Relaxed point defects in Ba3Hf2O7 (I4/mmm)

Each is one defect in a periodic cell, named by the atoms that it adds and removes. Nearby atoms may have rearranged, and its site needn't be the most stable one. Unless it was free, the lattice is the bulk crystal's, which may come from another functional.

One interstitial Cu atom (Ba27CuHf18O63, charge +1), loosely relaxed in r2SCAN:
109
Lattice="12.5217 0 0 0 12.5217 0 6.2608 6.2608 10.9063" pbc="T T T"
O 10.427 2.111 0.019
O 10.426 6.209 0.008
O 10.43 8.364 1.901
Hf 2.101 6.239 2.037
O 4.165 6.217 2.01
Hf 6.231 6.237 2.038
O 2.161 8.354 2.038
O 6.168 8.353 2.041
Hf 10.428 10.431 2.049
Hf 2.097 10.468 2.042
O 4.165 10.492 2.014
Hf 6.235 10.467 2.042
Hf 2.083 2.093 2.091
O 4.166 2.091 2.098
Hf 6.25 2.091 2.089
O 8.343 2.097 2.065
Hf 10.426 2.099 2.121
O 12.51 2.096 2.069
O 2.066 4.176 2.056
O 6.262 4.174 2.055
O 8.328 6.293 2.105
Hf 10.426 6.295 2.065
O 12.524 6.288 2.111
O 8.33 10.418 2.098
O 12.523 10.424 2.095
O 2.065 12.535 2.064
O 6.262 12.533 2.062
O 10.428 12.514 2.143
O 10.425 4.213 2.182
Ba 4.163 4.187 4.042
Ba 8.306 4.169 4.039
Ba 12.545 4.164 4.038
Ba 4.162 8.354 4.007
Ba 4.166 12.52 4.043
Ba 8.316 12.529 4.036
Ba 12.533 12.525 4.043
O 6.173 6.249 4.143
O 14.677 6.252 4.143
Cu 10.428 8.407 4.135
O 6.176 10.446 4.143
O 14.675 10.449 4.142
O 10.425 6.517 4.188
Ba 7.812 8.334 4.158
Ba 13.042 8.34 4.152
O 10.432 10.29 4.182
O 6.287 14.622 4.159
O 10.425 14.6 4.18
O 14.564 14.621 4.16
O 4.164 4.158 6.74
O 8.34 4.203 6.712
O 12.514 4.204 6.712
O 4.166 8.359 6.733
O 8.22 8.353 6.748
O 12.634 8.354 6.746
O 8.338 12.508 6.714
O 12.511 12.507 6.716
O 4.168 12.555 6.741
Ba 10.427 6.293 6.848
Ba 6.245 14.615 6.84
Ba 10.428 14.623 6.835
Ba 14.606 14.612 6.843
Ba 6.22 6.242 6.882
Ba 14.633 6.247 6.887
Ba 10.421 10.423 6.852
Ba 6.231 10.468 6.877
Ba 14.627 10.47 6.876
O 8.336 6.269 8.818
O 12.518 6.269 8.82
O 16.689 6.27 8.814
Hf 8.323 8.355 8.795
O 10.428 8.356 8.755
Hf 12.532 8.355 8.794
Hf 16.688 8.358 8.807
O 8.336 10.441 8.824
O 12.516 10.441 8.82
O 16.688 10.446 8.808
O 6.25 12.533 8.815
Hf 8.34 12.527 8.773
O 10.426 12.527 8.816
Hf 12.513 12.529 8.775
O 14.603 12.53 8.813
Hf 16.687 12.537 8.806
O 8.341 14.616 8.79
O 12.513 14.617 8.792
O 6.251 16.702 8.811
Hf 8.342 16.706 8.773
O 10.427 16.706 8.817
Hf 12.511 16.706 8.773
O 14.602 16.702 8.811
Hf 16.686 16.695 8.803
O 6.242 8.356 8.867
O 14.612 8.36 8.868
O 16.688 14.617 8.875
Ba 10.427 6.285 10.869
Ba 14.604 6.278 10.895
Ba 18.77 6.278 10.894
O 8.361 8.353 10.9
O 12.49 8.352 10.898
Ba 10.427 10.42 10.87
Ba 14.608 10.437 10.898
Ba 18.765 10.436 10.897
O 8.32 12.529 10.88
O 12.531 12.529 10.881
Ba 6.278 14.618 10.897
Ba 10.427 14.618 10.869
Ba 14.574 14.617 10.893
O 8.324 16.705 10.88
O 12.527 16.703 10.881
O 16.688 16.771 10.905

One interstitial Cu atom (Ba27CuHf18O63, charge +3), relaxed in r2SCAN:
109
Lattice="12.5217 0 0 0 12.5217 0 6.2608 6.2608 10.9063" pbc="T T T"
O 10.434 8.344 1.842
O 10.435 4.194 2.025
O 10.434 12.497 2.025
Hf 2.093 2.085 2.097
O 4.174 2.084 2.102
Hf 6.255 2.085 2.097
O 8.35 2.084 2.064
Hf 10.435 2.085 2.076
O 12.519 2.084 2.065
O 2.085 4.166 2.087
O 6.263 4.166 2.087
Hf 2.111 6.226 2.14
O 4.174 6.226 2.128
Hf 6.237 6.226 2.14
O 8.348 6.265 2.065
O 12.522 6.265 2.066
O 2.138 8.346 2.103
O 6.211 8.346 2.105
O 8.348 10.426 2.064
O 12.522 10.426 2.066
Hf 2.111 10.466 2.14
O 4.174 10.465 2.128
Hf 6.238 10.466 2.139
O 2.084 12.526 2.088
O 6.263 12.526 2.087
Hf 10.435 6.2 2.16
Hf 10.435 10.49 2.159
Ba 4.173 4.138 4.069
Ba 8.316 4.137 4.057
Ba 12.554 4.136 4.057
O 10.434 6.394 4.134
Ba 4.173 8.348 4.067
Ba 8.299 8.347 4.051
Ba 12.573 8.345 4.05
O 10.436 10.296 4.134
Ba 4.174 12.554 4.068
Ba 8.316 12.555 4.057
Ba 12.553 12.557 4.057
O 10.433 14.608 4.134
O 6.271 6.244 4.183
O 14.598 6.243 4.183
O 6.272 10.45 4.182
O 14.598 10.45 4.183
O 6.292 14.608 4.17
O 14.577 14.607 4.17
O 8.337 4.186 6.715
O 12.534 4.189 6.715
O 8.317 8.347 6.727
O 12.551 8.348 6.726
O 8.336 12.506 6.715
O 12.535 12.504 6.715
O 4.176 4.037 6.764
Ba 6.296 6.295 6.84
Ba 10.434 6.292 6.829
Ba 14.577 6.298 6.84
O 4.176 8.345 6.764
Ba 6.295 10.398 6.84
Ba 10.433 10.404 6.829
Ba 14.578 10.395 6.84
O 4.174 12.653 6.763
Ba 6.308 14.607 6.848
Ba 10.438 14.607 6.832
Ba 14.562 14.608 6.846
Hf 16.696 12.461 8.738
Hf 16.697 16.75 8.739
O 8.347 6.267 8.81
O 12.525 6.267 8.81
O 6.258 8.347 8.834
Hf 8.354 8.347 8.799
O 10.436 8.348 8.794
Hf 12.516 8.347 8.799
O 14.612 8.346 8.832
Hf 16.696 8.345 8.822
O 8.347 10.427 8.811
O 12.525 10.428 8.809
O 6.262 12.527 8.833
Hf 8.373 12.487 8.758
O 10.436 12.489 8.77
Hf 12.498 12.488 8.758
O 14.61 12.526 8.831
O 8.4 14.608 8.794
O 12.474 14.608 8.793
O 6.262 16.688 8.833
Hf 8.373 16.729 8.758
O 10.436 16.728 8.77
Hf 12.498 16.728 8.758
O 14.61 16.689 8.832
O 16.697 6.236 8.874
O 16.697 10.455 8.873
O 16.696 14.605 9.054
Ba 6.323 6.275 10.902
Ba 14.546 6.276 10.902
O 8.345 8.345 10.901
O 12.526 8.347 10.901
O 16.695 8.346 10.902
Ba 6.323 10.417 10.903
Ba 10.436 10.439 10.902
Ba 14.547 10.417 10.901
O 8.408 12.513 10.902
O 12.464 12.511 10.902
O 16.694 12.759 10.902
Ba 6.796 14.608 10.902
Ba 10.44 14.607 10.902
Ba 14.071 14.608 10.903
Cu 16.695 14.601 10.901
O 16.696 16.444 10.902
O 8.407 16.703 10.902
O 12.464 16.704 10.902
Ba 10.436 18.775 10.901

One interstitial Cu atom (Ba27CuHf18O63, charge -1), loosely relaxed in r2SCAN:
109
Lattice="12.5217 0 0 0 12.5217 0 6.2608 6.2608 10.9063" pbc="T T T"
O 10.431 6.277 0.011
Ba 8.348 8.35 0.02
Ba 12.508 8.355 0.026
O 10.428 10.431 0.003
O 10.429 4.157 1.93
O 10.43 12.547 1.928
O 2.079 4.161 2.032
O 6.245 4.16 2.034
Hf 2.102 6.224 2.047
O 4.166 6.212 2.001
Hf 6.232 6.223 2.049
O 2.156 8.337 2.024
O 6.184 8.339 2.025
O 4.165 10.469 2.029
Hf 2.084 2.079 2.074
O 4.162 2.08 2.053
Hf 6.241 2.08 2.079
O 8.326 2.082 2.055
Hf 10.426 2.091 2.058
O 12.522 2.082 2.057
O 8.322 6.266 2.106
O 12.531 6.284 2.114
O 10.403 8.36 2.086
Hf 2.089 10.448 2.059
O 8.326 10.427 2.09
Hf 10.426 10.448 2.101
O 12.522 10.41 2.096
Hf 6.241 10.452 2.057
O 2.076 12.519 2.055
O 6.245 12.522 2.051
Hf 10.427 6.268 2.166
Ba 8.335 4.135 4.036
Ba 12.514 4.133 4.033
Ba 4.167 4.157 4.047
Ba 4.168 8.346 4.016
Ba 4.166 12.52 4.041
Ba 8.318 12.549 4.034
Ba 12.529 12.547 4.04
O 10.421 5.79 4.121
O 6.158 6.208 4.14
O 14.695 6.203 4.14
Ba 7.931 8.244 4.135
Ba 12.94 8.255 4.141
O 6.191 10.424 4.143
O 14.667 10.43 4.148
O 10.42 10.941 4.115
O 6.218 14.599 4.148
O 10.421 14.604 4.131
O 14.638 14.603 4.143
Cu 10.431 9.002 4.604
O 4.165 4.134 6.742
O 8.299 4.154 6.719
O 12.556 4.162 6.716
Ba 10.427 6.42 6.668
O 4.163 8.362 6.729
O 4.164 12.552 6.74
O 8.337 12.555 6.732
O 12.516 12.555 6.735
O 8.017 8.318 6.769
O 12.842 8.31 6.775
Ba 6.245 14.622 6.846
Ba 10.425 14.644 6.826
Ba 14.606 14.616 6.843
Ba 6.215 6.233 6.871
Ba 14.64 6.232 6.876
Ba 6.23 10.455 6.865
Ba 14.622 10.46 6.869
Ba 10.424 10.568 6.912
O 10.428 8.389 8.702
O 8.353 6.269 8.803
O 12.502 6.27 8.811
O 16.689 6.259 8.808
Hf 8.318 8.356 8.772
Hf 12.537 8.357 8.778
Hf 16.686 8.352 8.811
O 16.689 10.448 8.81
O 8.343 10.454 8.802
O 12.508 10.455 8.802
O 6.25 12.536 8.821
O 14.607 12.535 8.825
Hf 16.688 12.536 8.822
Hf 8.328 12.55 8.796
Hf 12.528 12.551 8.799
O 8.321 14.623 8.824
O 12.529 14.625 8.818
O 16.69 14.615 8.841
O 6.25 16.712 8.83
Hf 8.347 16.716 8.771
O 10.426 16.662 8.82
Hf 12.505 16.717 8.77
O 14.604 16.708 8.828
Hf 16.689 16.688 8.815
O 6.232 8.362 8.915
O 14.621 8.367 8.92
O 10.428 12.588 8.862
Ba 10.426 6.273 10.851
Ba 14.612 6.266 10.897
Ba 18.764 6.265 10.896
O 8.373 8.34 10.88
O 12.475 8.343 10.885
O 16.689 8.349 10.881
Ba 10.425 10.41 10.865
Ba 14.626 10.438 10.903
Ba 18.748 10.438 10.903
O 8.309 12.512 10.887
O 12.539 12.513 10.887
Ba 10.429 14.629 10.881
O 8.332 16.711 10.886
O 12.52 16.706 10.883

One interstitial Cu atom (Ba27CuHf18O63, atomic moments summing to 0.6 μB), loosely relaxed in r2SCAN:
109
Lattice="12.5217 0 0 0 12.5217 0 6.2608 6.2608 10.9063" pbc="T T T"
O 10.427 6.322 0.023
Ba 8.336 8.35 0.014
Ba 12.517 8.351 0.014
O 10.425 10.399 0.011
O 2.079 4.161 2.044
O 6.249 4.161 2.044
O 10.427 4.172 1.987
Hf 2.103 6.222 2.04
O 4.166 6.212 2.008
Hf 6.229 6.221 2.04
O 2.143 8.336 2.03
O 6.188 8.336 2.033
O 4.165 10.466 2.035
O 10.426 12.539 1.964
Hf 2.083 2.08 2.076
O 4.165 2.078 2.056
Hf 6.247 2.08 2.077
O 8.332 2.086 2.059
Hf 10.426 2.093 2.066
O 12.519 2.086 2.06
O 8.323 6.274 2.098
O 12.529 6.275 2.098
Hf 2.088 10.448 2.06
Hf 6.243 10.448 2.06
O 8.335 10.413 2.095
O 12.517 10.413 2.094
Hf 10.426 10.464 2.066
O 2.073 12.518 2.065
O 6.256 12.518 2.064
Hf 10.427 6.269 2.155
O 10.425 8.371 2.257
Ba 8.342 4.149 4.037
Ba 12.508 4.149 4.036
Ba 4.168 4.167 4.044
Ba 4.164 8.353 4.017
Ba 4.164 12.509 4.046
Ba 8.333 12.546 4.041
Ba 12.521 12.548 4.041
O 6.179 6.24 4.138
O 14.677 6.236 4.138
Ba 7.951 8.23 4.089
Ba 12.91 8.228 4.088
O 6.212 10.399 4.144
O 14.64 10.4 4.144
O 6.227 14.6 4.145
O 10.425 14.62 4.136
O 14.626 14.604 4.144
O 10.425 5.95 4.156
O 10.427 10.852 4.155
Cu 10.435 9.007 4.505
O 4.164 4.157 6.741
O 8.319 4.169 6.719
O 12.534 4.172 6.719
O 8.117 8.321 6.74
O 12.736 8.319 6.741
O 4.167 8.353 6.729
O 4.165 12.549 6.744
O 8.339 12.54 6.732
O 12.515 12.537 6.732
Ba 10.425 6.349 6.759
Ba 6.255 14.619 6.837
Ba 10.426 14.63 6.827
Ba 14.597 14.616 6.835
Ba 6.229 6.246 6.866
Ba 14.625 6.25 6.867
Ba 6.229 10.449 6.854
Ba 14.625 10.447 6.853
Ba 10.424 10.545 6.931
O 10.427 8.377 8.719
O 8.348 6.267 8.807
O 12.505 6.268 8.808
O 16.688 6.26 8.822
Hf 8.322 8.354 8.77
Hf 12.531 8.354 8.771
Hf 16.687 8.358 8.805
O 8.342 10.448 8.797
O 12.51 10.449 8.796
O 16.688 10.452 8.828
O 6.249 12.535 8.823
Hf 8.326 12.546 8.793
Hf 12.527 12.546 8.793
O 14.605 12.534 8.823
Hf 16.687 12.539 8.818
O 10.427 12.565 8.837
O 8.325 14.621 8.824
O 12.529 14.621 8.823
O 16.687 14.618 8.823
O 6.248 16.71 8.826
Hf 8.343 16.712 8.776
O 10.426 16.684 8.805
Hf 12.508 16.712 8.777
O 14.604 16.71 8.824
Hf 16.687 16.69 8.802
O 6.239 8.36 8.877
O 14.614 8.361 8.878
Ba 6.254 6.278 10.89
Ba 10.428 6.269 10.86
Ba 14.597 6.279 10.89
O 8.364 8.342 10.88
O 12.487 8.343 10.88
O 16.687 8.359 10.886
Ba 10.427 10.41 10.863
Ba 14.619 10.437 10.9
Ba 18.754 10.437 10.899
O 8.317 12.51 10.883
O 12.533 12.511 10.883
Ba 10.427 14.625 10.88
O 8.33 16.706 10.886
O 12.522 16.704 10.886

One interstitial Cu atom (Ba27CuHf18O63, charge +2, atomic moments summing to 0.9 μB), relaxed in r2SCAN:
109
Lattice="12.5217 0 0 0 12.5217 0 6.2608 6.2608 10.9063" pbc="T T T"
O 10.435 8.345 1.948
O 10.435 4.186 2.045
O 10.434 12.505 2.043
Hf 2.09 2.085 2.097
O 4.174 2.084 2.092
Hf 6.258 2.085 2.097
O 8.35 2.084 2.068
Hf 10.435 2.084 2.081
O 12.519 2.084 2.069
O 2.085 4.166 2.085
O 6.262 4.166 2.085
Hf 2.109 6.227 2.139
O 4.174 6.228 2.121
Hf 6.24 6.227 2.139
Hf 10.435 6.221 2.139
O 8.341 6.262 2.072
O 12.529 6.263 2.073
O 2.135 8.346 2.102
O 6.213 8.346 2.102
O 8.341 10.428 2.071
O 12.529 10.429 2.073
Hf 2.109 10.465 2.139
O 4.174 10.462 2.121
Hf 6.24 10.465 2.139
Hf 10.435 10.47 2.138
O 2.085 12.526 2.086
O 6.262 12.526 2.084
Ba 8.323 8.346 4.041
Ba 12.547 8.346 4.041
Ba 4.174 4.137 4.07
Ba 8.332 4.148 4.053
Ba 12.537 4.146 4.054
O 10.435 6.338 4.147
Ba 4.172 8.347 4.065
O 10.434 10.354 4.146
Ba 8.332 12.544 4.053
Ba 12.536 12.546 4.054
Ba 4.175 12.555 4.069
O 10.432 14.608 4.144
O 6.263 6.247 4.182
O 14.605 6.245 4.182
O 6.265 10.447 4.182
O 14.604 10.448 4.182
O 6.282 14.607 4.17
O 14.588 14.607 4.17
O 8.346 4.183 6.715
O 12.526 4.187 6.715
O 8.329 8.347 6.726
O 12.539 8.347 6.726
O 8.344 12.508 6.716
O 12.528 12.507 6.715
O 4.173 4.095 6.752
Ba 6.28 6.285 6.843
Ba 10.435 6.292 6.828
Ba 14.592 6.287 6.844
O 4.177 8.345 6.753
Ba 6.278 10.408 6.844
Ba 10.435 10.403 6.828
Ba 14.594 10.405 6.844
O 4.174 12.597 6.751
Ba 10.437 14.607 6.833
Ba 6.283 14.607 6.856
Ba 14.586 14.609 6.856
O 8.348 6.266 8.812
O 12.524 6.266 8.812
O 6.26 8.347 8.829
Hf 8.351 8.346 8.799
O 10.436 8.347 8.803
Hf 12.52 8.347 8.799
O 14.612 8.346 8.828
Hf 16.697 8.346 8.816
O 8.348 10.428 8.812
O 12.525 10.428 8.812
O 6.269 12.524 8.826
Hf 8.37 12.488 8.759
O 10.436 12.492 8.778
Hf 12.501 12.488 8.758
O 14.603 12.523 8.824
Hf 16.697 12.482 8.76
O 8.397 14.608 8.796
O 12.476 14.608 8.796
O 6.269 16.69 8.825
Hf 8.37 16.727 8.759
O 10.436 16.725 8.778
Hf 12.501 16.727 8.759
O 14.602 16.692 8.826
Hf 16.696 16.73 8.76
O 16.698 6.244 8.854
O 16.698 10.447 8.854
O 16.696 14.606 8.951
Ba 6.296 6.261 10.902
Ba 10.435 6.257 10.902
Ba 14.574 6.26 10.902
O 8.344 8.346 10.901
O 12.526 8.347 10.901
O 16.695 8.346 10.902
Ba 6.296 10.431 10.902
Ba 10.435 10.435 10.901
Ba 14.575 10.431 10.902
O 8.404 12.515 10.902
O 12.467 12.515 10.902
O 16.696 12.658 10.903
Ba 6.776 14.607 10.902
Ba 10.435 14.607 10.902
Ba 14.095 14.607 10.903
Cu 16.696 14.604 10.903
O 16.697 16.55 10.902
O 8.403 16.7 10.902
O 12.466 16.699 10.902
